Relaxed structures from a DFT study of the Σ39 (752)[-111] symmetric tilt grain boundary in fcc Ir

They can include metastable forms and reference structures, such as a clean host or a free molecule. Learned potentials proposed many of the starting structures, and made any amorphous part.

One form of the boundary (Ir110), relaxed in r2SCAN:
110
Lattice="6.6597 0 0 0 9.8028 0 0 0 24.6298" pbc="T T T"
Ir 0.616 5.725 0.201
Ir 2.833 1.568 0.418
Ir 5.051 7.239 0.6
Ir 0.602 3.074 0.856
Ir 2.825 8.734 1.037
Ir 5.05 4.576 1.26
Ir 0.618 0.439 1.501
Ir 2.83 6.093 1.7
Ir 5.047 1.917 1.942
Ir 0.61 7.614 2.14
Ir 2.827 3.441 2.377
Ir 5.057 9.117 2.591
Ir 0.625 4.966 2.839
Ir 2.829 0.804 3.058
Ir 5.074 6.478 3.182
Ir 0.632 2.302 3.445
Ir 2.823 7.993 3.65
Ir 5.044 3.787 3.864
Ir 0.624 9.51 4.164
Ir 2.898 5.328 4.278
Ir 5.061 1.22 4.609
Ir 0.621 6.959 4.712
Ir 2.808 2.642 4.996
Ir 4.939 8.214 5.174
Ir 0.425 3.766 5.508
Ir 2.851 0.073 5.581
Ir 5.167 5.71 5.626
Ir 1.673 5.652 6.591
Ir 6.112 9.792 6.706
Ir 3.766 3.996 6.896
Ir 1.573 8.185 7.057
Ir 5.982 2.502 7.277
Ir 3.849 6.789 7.528
Ir 1.646 1.062 7.727
Ir 6.091 5.215 8.004
Ir 3.849 9.389 8.097
Ir 1.597 3.685 8.356
Ir 6.054 7.884 8.596
Ir 3.827 2.214 8.794
Ir 1.619 6.387 9.063
Ir 6.045 0.7 9.215
Ir 3.82 4.846 9.474
Ir 1.619 9.01 9.685
Ir 6.04 3.334 9.907
Ir 3.835 7.507 10.11
Ir 1.599 1.824 10.318
Ir 6.042 5.99 10.573
Ir 3.835 0.333 10.761
Ir 1.605 4.477 11.003
Ir 6.045 8.625 11.224
Ir 3.815 2.963 11.414
Ir 1.61 7.134 11.653
Ir 6.047 1.459 11.844
Ir 3.834 5.623 12.078
Ir 1.606 9.753 12.291
Ir 6.043 4.078 12.516
Ir 3.827 8.235 12.733
Ir 1.608 2.564 12.915
Ir 6.058 6.729 13.171
Ir 3.835 1.069 13.352
Ir 1.61 5.227 13.574
Ir 6.042 9.364 13.816
Ir 3.83 3.709 14.015
Ir 1.612 7.886 14.256
Ir 6.05 2.189 14.455
Ir 3.833 6.362 14.692
Ir 1.602 0.686 14.905
Ir 6.034 4.837 15.154
Ir 3.831 8.999 15.373
Ir 1.585 3.325 15.497
Ir 6.027 7.501 15.76
Ir 3.836 1.809 15.964
Ir 1.615 6.015 16.179
Ir 6.035 0.292 16.479
Ir 3.762 4.475 16.593
Ir 1.599 8.583 16.924
Ir 6.038 2.844 17.027
Ir 3.851 7.161 17.311
Ir 1.72 1.589 17.489
Ir 6.235 6.037 17.823
Ir 1.492 4.093 17.941
Ir 3.809 9.73 17.896
Ir 4.986 4.15 18.906
Ir 0.548 0.01 19.02
Ir 2.894 5.807 19.211
Ir 5.086 1.618 19.372
Ir 0.678 7.301 19.591
Ir 2.811 3.013 19.843
Ir 5.014 8.741 20.042
Ir 0.569 4.588 20.319
Ir 2.81 0.413 20.412
Ir 5.063 6.118 20.671
Ir 0.605 1.919 20.911
Ir 2.832 7.589 21.109
Ir 5.04 3.416 21.378
Ir 0.615 9.102 21.53
Ir 2.84 4.957 21.789
Ir 5.041 0.793 22
Ir 0.619 6.469 22.222
Ir 2.825 2.296 22.425
Ir 5.06 7.979 22.633
Ir 0.618 3.812 22.888
Ir 2.825 9.47 23.076
Ir 5.054 5.325 23.318
Ir 0.614 1.178 23.539
Ir 2.845 6.84 23.729
Ir 5.049 2.669 23.968
Ir 0.612 8.343 24.159
Ir 2.826 4.18 24.393
Ir 5.054 0.05 24.606

One form of the boundary (Ir110), relaxed in r2SCAN:
110
Lattice="6.6597 0 0 0 9.8028 0 0 0 24.6714" pbc="T T T"
Ir 5.09 3.62 0.244
Ir 0.648 9.281 0.44
Ir 2.861 5.134 0.613
Ir 5.086 0.976 0.884
Ir 0.64 6.632 1.057
Ir 2.869 2.478 1.286
Ir 5.092 8.152 1.545
Ir 0.646 3.988 1.721
Ir 2.873 9.639 1.967
Ir 5.082 5.501 2.185
Ir 0.656 1.347 2.411
Ir 2.874 7.021 2.59
Ir 5.102 2.851 2.88
Ir 0.648 8.515 3.052
Ir 2.876 4.383 3.159
Ir 5.087 0.235 3.519
Ir 0.635 5.882 3.658
Ir 2.872 1.711 3.909
Ir 5.102 7.386 4.176
Ir 0.654 3.215 4.394
Ir 2.883 8.97 4.59
Ir 5.182 4.773 4.838
Ir 0.564 0.484 5.027
Ir 2.753 6.13 5.136
Ir 5.118 2.141 5.52
Ir 0.694 7.768 5.538
Ir 2.956 3.686 5.584
Ir 3.879 7.751 6.622
Ir 1.496 2.007 6.757
Ir 5.977 6.096 6.918
Ir 3.771 0.487 7.065
Ir 1.543 4.738 7.369
Ir 6.061 8.859 7.532
Ir 3.89 3.129 7.843
Ir 1.604 7.34 8.015
Ir 5.996 1.641 8.171
Ir 3.801 5.802 8.421
Ir 1.578 0.18 8.64
Ir 6.02 4.32 8.838
Ir 3.802 8.474 9.084
Ir 1.552 2.803 9.29
Ir 6.012 6.955 9.513
Ir 3.779 1.274 9.735
Ir 1.576 5.447 9.945
Ir 6.017 9.592 10.155
Ir 3.781 3.916 10.366
Ir 1.577 8.088 10.622
Ir 6.016 2.425 10.812
Ir 3.796 6.578 11.045
Ir 1.566 0.918 11.269
Ir 6.01 5.071 11.46
Ir 3.798 9.224 11.701
Ir 1.574 3.564 11.912
Ir 6.02 7.721 12.125
Ir 3.793 2.041 12.329
Ir 1.57 6.183 12.579
Ir 6.012 0.522 12.775
Ir 3.799 4.669 12.949
Ir 1.574 8.826 13.22
Ir 6.02 3.171 13.393
Ir 3.79 7.325 13.621
Ir 1.568 1.65 13.881
Ir 6.014 5.815 14.056
Ir 3.787 0.163 14.303
Ir 1.578 4.302 14.521
Ir 6.004 8.456 14.747
Ir 3.786 2.781 14.925
Ir 1.558 6.952 15.216
Ir 6.012 1.288 15.388
Ir 3.784 5.42 15.495
Ir 1.573 9.568 15.854
Ir 6.025 3.921 15.993
Ir 3.787 8.092 16.245
Ir 1.558 2.417 16.511
Ir 6.005 6.587 16.73
Ir 3.777 0.833 16.925
Ir 1.478 5.03 17.174
Ir 6.096 9.319 17.363
Ir 3.906 3.673 17.471
Ir 5.965 2.035 17.874
Ir 3.704 6.117 17.92
Ir 1.542 7.662 17.855
Ir 2.78 2.052 18.957
Ir 5.164 7.796 19.092
Ir 0.683 3.707 19.254
Ir 2.889 9.316 19.401
Ir 5.116 5.065 19.705
Ir 0.598 0.944 19.868
Ir 2.77 6.674 20.178
Ir 5.055 2.463 20.351
Ir 0.664 8.162 20.507
Ir 2.859 4.001 20.757
Ir 5.082 9.622 20.976
Ir 0.64 5.483 21.174
Ir 2.858 1.329 21.42
Ir 5.107 7 21.626
Ir 0.648 2.847 21.849
Ir 2.88 8.529 22.071
Ir 5.084 4.356 22.28
Ir 0.643 0.211 22.49
Ir 2.879 5.887 22.701
Ir 5.083 1.715 22.958
Ir 0.644 7.378 23.148
Ir 2.864 3.225 23.381
Ir 5.093 8.884 23.605
Ir 0.65 4.732 23.795
Ir 2.862 0.579 24.036
Ir 5.086 6.239 24.248
Ir 0.639 2.082 24.461
Ir 2.867 7.761 24.665

One form of the boundary (Ir110), relaxed in r2SCAN:
110
Lattice="6.6597 0 0 0 9.8028 0 0 0 24.7643" pbc="T T T"
Ir 3.33 7.352 0.028
Ir 5.555 3.218 0.258
Ir 1.11 8.875 0.447
Ir 3.331 4.709 0.677
Ir 5.545 0.57 0.919
Ir 1.112 6.227 1.11
Ir 3.336 2.083 1.334
Ir 5.554 7.744 1.558
Ir 1.11 3.595 1.739
Ir 3.323 9.243 1.937
Ir 5.553 5.089 2.226
Ir 1.107 0.941 2.431
Ir 3.343 6.592 2.616
Ir 5.551 2.45 2.904
Ir 1.071 8.117 3.071
Ir 3.319 3.993 3.246
Ir 5.55 9.606 3.561
Ir 1.123 5.458 3.732
Ir 3.343 1.245 3.963
Ir 5.554 6.945 4.185
Ir 1.121 2.822 4.312
Ir 3.312 8.476 4.415
Ir 5.598 4.374 4.883
Ir 1.094 0.19 5.144
Ir 3.329 5.837 5.358
Ir 5.556 1.656 5.556
Ir 1.124 7.313 5.599
Ir 3.396 3.192 5.652
Ir 1.124 2.411 6.839
Ir 3.396 8.094 6.786
Ir 5.556 6.558 6.882
Ir 3.329 0.936 7.079
Ir 1.094 5.091 7.294
Ir 5.598 9.276 7.555
Ir 3.312 3.574 8.023
Ir 1.121 7.724 8.125
Ir 5.554 2.044 8.253
Ir 3.343 6.147 8.475
Ir 1.123 0.557 8.706
Ir 5.55 4.704 8.877
Ir 3.319 8.895 9.192
Ir 1.071 3.216 9.366
Ir 5.551 7.351 9.533
Ir 3.343 1.69 9.822
Ir 1.107 5.842 10.007
Ir 5.553 0.188 10.212
Ir 3.323 4.342 10.501
Ir 1.11 8.497 10.699
Ir 5.554 2.843 10.879
Ir 3.336 6.985 11.104
Ir 1.112 1.326 11.327
Ir 5.545 5.471 11.519
Ir 3.331 9.611 11.761
Ir 1.11 3.973 11.99
Ir 5.555 8.119 12.179
Ir 3.33 2.451 12.41
Ir 1.104 6.585 12.641
Ir 5.55 0.928 12.829
Ir 3.329 5.093 13.059
Ir 1.115 9.233 13.301
Ir 5.548 3.575 13.493
Ir 3.324 7.72 13.716
Ir 1.106 2.058 13.941
Ir 5.55 6.208 14.121
Ir 3.336 0.56 14.319
Ir 1.106 4.713 14.608
Ir 5.553 8.862 14.813
Ir 3.317 3.211 14.998
Ir 1.109 7.353 15.286
Ir 5.589 1.686 15.454
Ir 3.34 5.81 15.628
Ir 1.11 0.197 15.943
Ir 5.536 4.344 16.114
Ir 3.317 8.557 16.345
Ir 1.106 2.858 16.567
Ir 5.539 6.981 16.695
Ir 3.348 1.327 16.797
Ir 1.062 5.429 17.265
Ir 5.566 9.613 17.526
Ir 3.33 3.966 17.741
Ir 1.104 8.146 17.938
Ir 5.536 2.49 17.981
Ir 3.263 6.61 18.034
Ir 3.263 1.709 19.168
Ir 5.536 7.392 19.221
Ir 1.104 3.245 19.264
Ir 3.33 8.867 19.462
Ir 5.566 4.712 19.676
Ir 1.062 0.527 19.937
Ir 3.348 6.228 20.405
Ir 5.539 2.079 20.508
Ir 1.106 7.759 20.635
Ir 3.317 3.656 20.857
Ir 5.536 9.246 21.088
Ir 1.11 5.098 21.259
Ir 3.34 0.908 21.574
Ir 5.589 6.587 21.748
Ir 1.109 2.451 21.916
Ir 3.317 8.113 22.204
Ir 5.553 3.961 22.389
Ir 1.106 9.615 22.594
Ir 3.336 5.461 22.883
Ir 5.55 1.306 23.081
Ir 1.106 6.96 23.262
Ir 3.324 2.818 23.486
Ir 5.548 8.477 23.71
Ir 1.115 4.331 23.901
Ir 3.329 0.192 24.143
Ir 5.55 5.829 24.373
Ir 1.104 1.684 24.562

One form of the boundary (Ir220), relaxed in r2SCAN:
220
Lattice="6.6597 9.8028 0 -6.6597 9.8028 0 0 0 24.6926" pbc="T T T"
Ir -1.568 7.517 0.022
Ir 5.098 7.504 0.026
Ir 0.657 3.381 0.217
Ir 0.642 13.192 0.237
Ir -3.797 9.013 0.471
Ir 2.87 8.999 0.46
Ir -1.566 4.89 0.66
Ir -1.576 14.691 0.663
Ir -6.003 10.548 0.903
Ir 0.655 10.555 0.915
Ir -3.793 6.406 1.103
Ir 2.883 6.4 1.122
Ir -1.574 12.077 1.305
Ir 5.097 12.059 1.283
Ir 0.658 7.906 1.565
Ir 0.645 17.702 1.575
Ir -3.798 13.568 1.737
Ir 2.855 13.561 1.729
Ir -1.568 9.402 1.966
Ir 5.095 9.393 1.981
Ir 0.663 5.27 2.193
Ir 0.648 15.102 2.21
Ir -3.782 10.918 2.424
Ir 2.859 10.874 2.431
Ir -1.589 6.757 2.618
Ir -1.553 16.569 2.663
Ir 0.66 2.64 2.829
Ir 0.65 12.446 2.831
Ir -3.798 8.269 3.09
Ir 2.871 8.264 3.101
Ir -1.571 4.123 3.243
Ir -1.569 13.958 3.283
Ir -5.988 9.798 3.514
Ir 0.671 9.8 3.566
Ir -3.806 5.648 3.739
Ir 2.882 5.628 3.762
Ir -1.544 11.304 3.879
Ir 5.116 11.291 3.877
Ir 0.672 7.134 4.162
Ir 2.885 12.792 4.291
Ir 0.692 16.996 4.255
Ir -3.787 12.814 4.355
Ir -1.564 8.62 4.562
Ir 5.093 8.636 4.589
Ir 0.637 14.366 4.807
Ir 0.672 4.54 4.877
Ir -3.756 10.073 5.036
Ir 2.948 10.158 5.039
Ir -1.516 5.976 5.101
Ir -1.558 15.906 5.315
Ir 0.658 1.999 5.382
Ir 0.632 11.822 5.401
Ir 2.843 7.481 5.723
Ir -1.666 3.238 5.871
Ir -1.692 13.066 5.894
Ir 0.476 8.623 6.212
Ir 2.777 14.435 6.243
Ir 2.884 4.923 6.297
Ir 5.291 10.532 6.348
Ir -1.473 10.564 6.324
Ir -5.07 7.988 6.445
Ir -2.84 6.684 7.061
Ir -5.09 10.51 7.29
Ir 1.643 10.56 7.316
Ir -0.572 4.985 7.39
Ir -0.597 14.735 7.416
Ir 3.745 8.957 7.622
Ir 1.514 3.303 7.75
Ir -2.948 9.086 7.713
Ir 1.45 13.051 7.796
Ir -0.661 17.327 7.914
Ir -0.653 7.553 8.106
Ir 3.846 11.728 8.204
Ir -2.834 11.778 8.184
Ir 1.613 6.054 8.406
Ir 1.592 15.837 8.381
Ir -2.862 4.533 8.816
Ir -0.608 10.199 8.757
Ir 6.019 10.168 8.758
Ir -2.859 14.369 8.835
Ir -5.155 8.643 9.128
Ir 1.589 8.657 9.114
Ir -0.649 3.057 9.3
Ir -0.68 12.85 9.324
Ir 3.802 7.19 9.519
Ir -2.866 7.213 9.616
Ir -5.098 11.346 9.766
Ir 1.588 11.336 9.786
Ir -0.642 5.655 9.945
Ir -0.656 15.493 9.909
Ir -2.885 9.839 10.239
Ir 3.79 9.825 10.235
Ir 1.582 4.171 10.383
Ir 1.576 13.974 10.394
Ir -0.662 18.111 10.648
Ir -0.652 8.311 10.68
Ir -2.885 12.474 10.83
Ir 3.797 12.491 10.815
Ir 1.562 6.781 11.045
Ir 1.557 16.588 11.066
Ir -0.656 1.169 11.304
Ir -0.654 10.97 11.318
Ir -2.86 5.309 11.496
Ir -2.869 15.105 11.492
Ir 1.568 9.442 11.744
Ir -5.097 9.462 11.744
Ir -0.651 3.791 11.946
Ir -0.658 13.608 11.928
Ir 3.779 7.932 12.149
Ir -2.884 7.942 12.188
Ir 1.561 2.299 12.372
Ir 1.568 12.089 12.368
Ir -0.642 6.413 12.583
Ir -0.657 16.225 12.563
Ir -2.87 10.607 12.807
Ir 3.797 10.592 12.818
Ir 1.576 4.915 13.009
Ir 1.566 14.716 13.006
Ir 6.003 9.058 13.249
Ir -0.655 9.05 13.261
Ir 3.793 13.2 13.45
Ir -2.883 13.205 13.468
Ir -5.097 7.547 13.629
Ir 1.574 7.529 13.651
Ir -0.645 1.904 13.921
Ir -0.658 11.699 13.911
Ir -2.855 6.045 14.075
Ir 3.798 6.038 14.083
Ir -5.095 10.213 14.327
Ir 1.568 10.203 14.312
Ir -0.663 14.336 14.539
Ir -0.648 4.503 14.556
Ir -2.859 8.731 14.778
Ir 3.782 8.688 14.771
Ir 1.553 3.037 15.009
Ir 1.589 12.849 14.965
Ir -0.65 7.159 15.177
Ir -0.66 16.966 15.176
Ir -2.871 11.341 15.447
Ir 3.798 11.336 15.436
Ir 1.569 5.648 15.629
Ir 1.571 15.483 15.589
Ir -0.671 9.806 15.912
Ir 5.988 9.807 15.861
Ir -2.882 13.978 16.109
Ir 3.806 13.957 16.085
Ir -5.116 8.315 16.223
Ir 1.544 8.301 16.225
Ir -0.672 12.471 16.508
Ir -0.692 2.61 16.601
Ir -2.885 6.814 16.638
Ir 3.787 6.792 16.701
Ir -5.093 10.969 16.935
Ir 1.564 10.985 16.908
Ir -0.637 5.239 17.153
Ir -0.672 15.065 17.224
Ir -2.948 9.448 17.385
Ir 3.756 9.533 17.382
Ir 1.516 13.629 17.447
Ir 1.558 3.7 17.661
Ir -0.632 7.783 17.748
Ir -0.658 17.607 17.728
Ir -2.843 12.125 18.069
Ir 1.692 6.54 18.24
Ir 1.666 16.368 18.217
Ir -2.777 5.17 18.589
Ir -0.476 10.983 18.558
Ir -2.884 14.683 18.643
Ir 1.473 9.042 18.671
Ir -5.291 9.074 18.695
Ir 5.07 11.618 18.792
Ir 2.84 12.921 19.408
Ir 5.09 9.096 19.636
Ir -1.643 9.046 19.662
Ir 0.572 14.621 19.736
Ir 0.597 4.871 19.763
Ir -3.745 10.648 19.968
Ir -1.45 6.555 20.143
Ir 2.948 10.519 20.06
Ir -1.514 16.302 20.096
Ir 0.661 2.279 20.26
Ir 2.834 7.827 20.531
Ir -3.846 7.877 20.55
Ir 0.653 12.052 20.452
Ir -1.592 3.768 20.728
Ir -1.613 13.552 20.752
Ir -6.019 9.437 21.105
Ir 0.608 9.406 21.104
Ir 2.859 5.237 21.181
Ir 2.862 15.072 21.163
Ir -1.589 10.949 21.46
Ir 5.155 10.962 21.474
Ir 0.649 16.548 21.646
Ir 0.68 6.755 21.67
Ir -3.802 12.415 21.866
Ir 2.866 12.393 21.962
Ir -1.588 8.27 22.133
Ir 5.098 8.259 22.113
Ir 0.656 4.112 22.255
Ir 0.642 13.95 22.292
Ir -3.79 9.781 22.581
Ir 2.885 9.766 22.586
Ir -1.576 5.632 22.741
Ir -1.582 15.435 22.729
Ir 0.662 1.495 22.995
Ir 0.652 11.294 23.026
Ir -3.797 7.115 23.161
Ir 2.885 7.132 23.176
Ir -1.557 3.018 23.412
Ir -1.562 12.825 23.391
Ir 0.656 18.437 23.65
Ir 0.654 8.636 23.664
Ir 2.869 4.501 23.838
Ir 2.86 14.297 23.842
Ir 5.097 10.144 24.09
Ir -1.568 10.164 24.09
Ir 0.658 5.997 24.274
Ir 0.651 15.815 24.293
Ir -3.779 11.673 24.496
Ir 2.884 11.663 24.534

The cleaved cell (Ir110), relaxed in r2SCAN:
110
Lattice="6.6597 0 0 0 9.8028 0 0 0 37.6298" pbc="T T F"
Ir 1.713 5.61 6.971
Ir 6.14 9.755 7.173
Ir 3.87 4.146 7.37
Ir 1.611 8.229 7.544
Ir 6.01 2.558 7.721
Ir 3.817 6.733 7.937
Ir 1.618 1.033 8.146
Ir 6.082 5.194 8.28
Ir 3.841 9.345 8.495
Ir 1.593 3.66 8.692
Ir 6.018 7.827 8.896
Ir 3.804 2.179 9.098
Ir 1.592 6.354 9.424
Ir 6.023 0.701 9.613
Ir 3.833 4.845 9.863
Ir 1.62 9.003 10.089
Ir 6.057 3.361 10.286
Ir 3.848 7.508 10.501
Ir 1.621 1.84 10.683
Ir 6.058 5.991 10.926
Ir 3.84 0.339 11.145
Ir 1.611 4.475 11.378
Ir 6.043 8.625 11.584
Ir 3.818 2.964 11.777
Ir 1.603 7.12 11.997
Ir 6.043 1.459 12.186
Ir 3.832 5.608 12.423
Ir 1.602 9.74 12.651
Ir 6.047 4.065 12.873
Ir 3.822 8.221 13.095
Ir 1.608 2.547 13.278
Ir 6.056 6.713 13.529
Ir 3.835 1.061 13.728
Ir 1.616 5.221 13.95
Ir 6.046 9.359 14.183
Ir 3.838 3.703 14.384
Ir 1.618 7.877 14.627
Ir 6.057 2.18 14.825
Ir 3.84 6.357 15.062
Ir 1.606 0.675 15.281
Ir 6.04 4.827 15.518
Ir 3.833 8.989 15.739
Ir 1.593 3.316 15.865
Ir 6.029 7.493 16.114
Ir 3.84 1.798 16.333
Ir 1.623 6.007 16.534
Ir 6.035 0.289 16.833
Ir 3.768 4.468 16.953
Ir 1.593 8.573 17.307
Ir 6.038 2.838 17.399
Ir 3.857 7.153 17.682
Ir 1.742 1.605 17.878
Ir 6.251 6.039 18.182
Ir 1.494 4.103 18.309
Ir 3.811 9.725 18.265
Ir 4.986 4.163 19.271
Ir 0.545 0.018 19.385
Ir 2.898 5.821 19.578
Ir 5.091 1.629 19.732
Ir 0.677 7.311 19.946
Ir 2.806 3.008 20.199
Ir 5.004 8.743 20.407
Ir 0.567 4.595 20.689
Ir 2.805 0.419 20.79
Ir 5.056 6.116 21.055
Ir 0.598 1.918 21.277
Ir 2.827 7.591 21.488
Ir 5.036 3.418 21.741
Ir 0.61 9.103 21.898
Ir 2.834 4.956 22.154
Ir 5.036 0.793 22.367
Ir 0.615 6.479 22.576
Ir 2.823 2.298 22.786
Ir 5.061 7.982 23.004
Ir 0.616 3.818 23.251
Ir 2.819 9.473 23.444
Ir 5.054 5.329 23.673
Ir 0.606 1.179 23.897
Ir 2.834 6.831 24.102
Ir 5.04 2.665 24.339
Ir 0.601 8.337 24.541
Ir 2.823 4.178 24.764
Ir 5.038 0.048 24.983
Ir 0.605 5.723 25.212
Ir 2.819 1.576 25.434
Ir 5.038 7.232 25.636
Ir 0.593 3.083 25.852
Ir 2.817 8.741 26.045
Ir 5.045 4.591 26.253
Ir 0.615 0.455 26.482
Ir 2.835 6.105 26.704
Ir 5.055 1.953 26.941
Ir 0.623 7.623 27.131
Ir 2.832 3.472 27.35
Ir 5.054 9.116 27.54
Ir 0.61 4.959 27.768
Ir 2.798 0.817 28.014
Ir 5.028 6.468 28.212
Ir 0.578 2.294 28.531
Ir 2.794 7.942 28.734
Ir 5.029 3.773 28.937
Ir 0.617 9.461 29.134
Ir 2.857 5.308 29.353
Ir 5.055 1.146 29.48
Ir 0.593 6.848 29.695
Ir 2.785 2.669 29.91
Ir 5.047 8.346 30.085
Ir 0.644 4.262 30.26
Ir 2.915 0.071 30.455
Ir 5.148 5.724 30.659

The cleaved cell (Ir110), relaxed in r2SCAN:
110
Lattice="6.6597 0 0 0 9.8028 0 0 0 37.6298" pbc="T T F"
Ir 6.125 4.491 6.567
Ir 6.151 7.065 7.162
Ir 1.632 5.591 7.549
Ir 6.128 9.669 7.765
Ir 3.875 4.148 7.912
Ir 1.62 8.202 8.151
Ir 6.076 2.529 8.269
Ir 3.808 6.738 8.481
Ir 1.601 1.009 8.765
Ir 6.059 5.178 9.001
Ir 3.821 9.348 9.106
Ir 1.666 3.642 9.32
Ir 6.035 7.867 9.646
Ir 3.831 2.178 9.694
Ir 1.624 6.329 10.094
Ir 6.03 0.704 10.231
Ir 3.839 4.827 10.483
Ir 1.638 8.983 10.719
Ir 6.059 3.324 10.916
Ir 3.849 7.481 11.115
Ir 1.632 1.819 11.303
Ir 6.056 5.971 11.567
Ir 3.848 0.319 11.75
Ir 1.623 4.45 11.992
Ir 6.053 8.601 12.227
Ir 3.829 2.937 12.403
Ir 1.617 7.1 12.64
Ir 6.055 1.423 12.829
Ir 3.847 5.587 13.06
Ir 1.607 9.722 13.292
Ir 6.059 4.041 13.508
Ir 3.837 8.207 13.725
Ir 1.62 2.527 13.902
Ir 6.065 6.703 14.189
Ir 3.847 1.039 14.35
Ir 1.622 5.198 14.575
Ir 6.052 9.342 14.838
Ir 3.841 3.68 15.012
Ir 1.624 7.855 15.252
Ir 6.065 2.157 15.456
Ir 3.845 6.334 15.684
Ir 1.616 0.655 15.912
Ir 6.044 4.807 16.141
Ir 3.838 8.969 16.371
Ir 1.597 3.295 16.493
Ir 6.036 7.473 16.758
Ir 3.847 1.778 16.964
Ir 1.627 5.991 17.17
Ir 6.044 0.267 17.486
Ir 3.772 4.447 17.578
Ir 1.6 8.557 17.942
Ir 6.041 2.821 18.033
Ir 3.859 7.137 18.319
Ir 1.735 1.576 18.503
Ir 6.257 6.029 18.827
Ir 1.496 4.081 18.936
Ir 3.815 9.706 18.897
Ir 4.981 4.147 19.898
Ir 0.54 9.8 20.022
Ir 2.892 5.807 20.208
Ir 5.084 1.614 20.363
Ir 0.67 7.287 20.613
Ir 2.801 2.996 20.83
Ir 5.008 8.731 21.057
Ir 0.562 4.581 21.316
Ir 2.8 0.399 21.418
Ir 5.051 6.103 21.678
Ir 0.596 1.905 21.91
Ir 2.824 7.58 22.122
Ir 5.037 3.409 22.371
Ir 0.601 9.095 22.537
Ir 2.832 4.943 22.778
Ir 5.029 0.785 22.995
Ir 0.612 6.461 23.232
Ir 2.812 2.287 23.407
Ir 5.053 7.965 23.66
Ir 0.601 3.802 23.885
Ir 2.813 9.456 24.072
Ir 5.041 5.312 24.316
Ir 0.597 1.167 24.524
Ir 2.828 6.814 24.746
Ir 5.027 2.66 24.961
Ir 0.601 8.334 25.208
Ir 2.811 4.174 25.385
Ir 5.03 0.052 25.626
Ir 0.595 5.711 25.835
Ir 2.812 1.568 26.05
Ir 5.034 7.217 26.258
Ir 0.602 3.081 26.493
Ir 2.815 8.729 26.679
Ir 5.052 4.587 26.893
Ir 0.608 0.443 27.111
Ir 2.819 6.085 27.331
Ir 5.056 1.943 27.535
Ir 0.597 7.6 27.783
Ir 2.795 3.466 27.974
Ir 5.038 9.084 28.169
Ir 0.567 4.94 28.517
Ir 2.794 0.794 28.618
Ir 5.03 6.409 28.937
Ir 0.589 2.311 29.133
Ir 2.821 7.896 29.353
Ir 5.03 3.781 29.461
Ir 0.618 9.489 29.778
Ir 2.809 5.266 29.88
Ir 5.061 1.191 30.089
Ir 0.596 6.88 30.277
Ir 2.884 2.655 30.457
Ir 5.069 8.403 30.667
Ir 2.926 0.082 31.063
